Relaxed structures from a DFT study of the aqueous oxidation of the Si-H bond of Si(GeH3)(SiH3)(OH)-H (a cluster model of SiGe) by H2O2; 3 further explicit waters

They can include metastable forms and fragments. Learned potentials proposed many of the starting structures.

The reactants' complex (1 Ge, 16 H, 6 O and 2 Si atoms, singlet), relaxed in B3LYP-D4 in a continuum of water:
25
pbc="F F F"
O 0.732 1.062 0.934
Si 1.538 -0.361 1.283
Si 2.927 -1.005 -0.504
Ge -0.004 -2.121 1.808
H 2.363 -0.095 2.493
O -2.316 2.33 -1.403
O -2.818 1.106 -0.827
O -1.911 1.309 1.667
O 0.262 1.395 -1.676
O -1.174 -0.872 -1.941
H 0.6 1.26 -0.033
H 3.796 -2.13 -0.064
H 3.793 0.12 -0.95
H 2.115 -1.462 -1.662
H -0.868 -2.501 0.585
H -0.961 -1.722 2.952
H 0.764 -3.388 2.245
H -1.365 2.115 -1.579
H -2.542 1.186 0.135
H -2.074 2.18 2.059
H -0.938 1.276 1.5
H 0.943 1.638 -2.321
H -0.065 0.492 -1.923
H -1.863 -0.302 -1.527
H -0.934 -1.509 -1.25

The products' complex (1 Ge, 16 H, 6 O and 2 Si atoms, singlet), relaxed in B3LYP-D4 in a continuum of water:
25
pbc="F F F"
O 0.531 -0.866 -0.911
Si 0.084 -0.566 0.664
Si -1.508 -2.219 1.177
Ge 2.001 -0.534 2.098
H -0.834 -0.683 -2.1
O -1.628 -0.44 -2.63
O 1.207 2.855 -0.222
O 2.37 0.89 -1.754
O -0.576 0.957 0.79
O -2.757 1.207 -0.744
H 1.254 -0.281 -1.278
H -2.027 -2.02 2.556
H -0.895 -3.572 1.099
H -2.654 -2.164 0.229
H 2.77 -1.869 2.014
H 2.968 0.601 1.698
H 1.591 -0.314 3.57
H -2.092 -1.277 -2.787
H 1.765 3.181 0.501
H 2.065 1.666 -1.22
H 3.256 0.684 -1.419
H -1.425 1.107 0.282
H 0.545 2.269 0.213
H -3.538 0.787 -0.352
H -2.475 0.601 -1.475

An intermediate (1 Ge, 16 H, 6 O and 2 Si atoms, singlet), relaxed in B3LYP-D4 in a continuum of water:
25
pbc="F F F"
O 0.648 1.574 0.986
Si 1.273 -0.026 0.789
Si 1.961 -1.206 2.704
Ge 1.242 -1.333 -1.243
H 2.685 0.511 0.467
O -1.194 -0.009 2.158
O -0.549 -0.563 0.969
O -1.92 -0.788 -3.134
O -1.33 2.579 -0.589
O -2.224 0.179 -0.733
H 1.347 2.239 1.069
H 2.298 -0.279 3.826
H 0.996 -2.203 3.25
H 3.22 -1.944 2.391
H 0.168 -2.439 -1.397
H 2.619 -2.033 -1.39
H 1.1 -0.43 -2.499
H -0.929 0.933 2.098
H -0.591 2.306 0.015
H -0.984 -0.755 -3.394
H -2.383 -0.245 -3.793
H -1.981 1.173 -0.755
H -1.883 3.182 -0.068
H -1.509 -0.223 -0.065
H -2.081 -0.2 -1.663

An intermediate (1 Ge, 16 H, 6 O and 2 Si atoms, singlet), relaxed in B3LYP-D4 in a continuum of water:
25
pbc="F F F"
O -0.822 0.048 0.303
Si 0.342 0.57 -0.934
Si 2.633 0.734 -0.366
Ge -0.028 3.003 -0.334
H -0.239 0.826 -2.285
O -0.497 -1.853 -1.86
O 0.67 -1.156 -1.298
O -0.625 -4.066 -0.262
O -2.244 1.506 1.902
O -0.731 -2.115 1.593
H -1.349 0.681 0.898
H 3.541 -0.395 -0.715
H 3.186 1.964 -0.999
H 2.718 0.933 1.109
H 0.669 3.902 -1.405
H -1.514 3.493 -0.376
H 0.496 3.581 1.02
H -0.249 -1.939 -2.798
H 0.208 -4.562 -0.289
H -0.757 -0.879 0.783
H -0.54 -3.379 -0.966
H -2.561 2.32 1.478
H -1.723 1.811 2.663
H -0.65 -2.904 0.991
H 0.065 -2.125 2.147
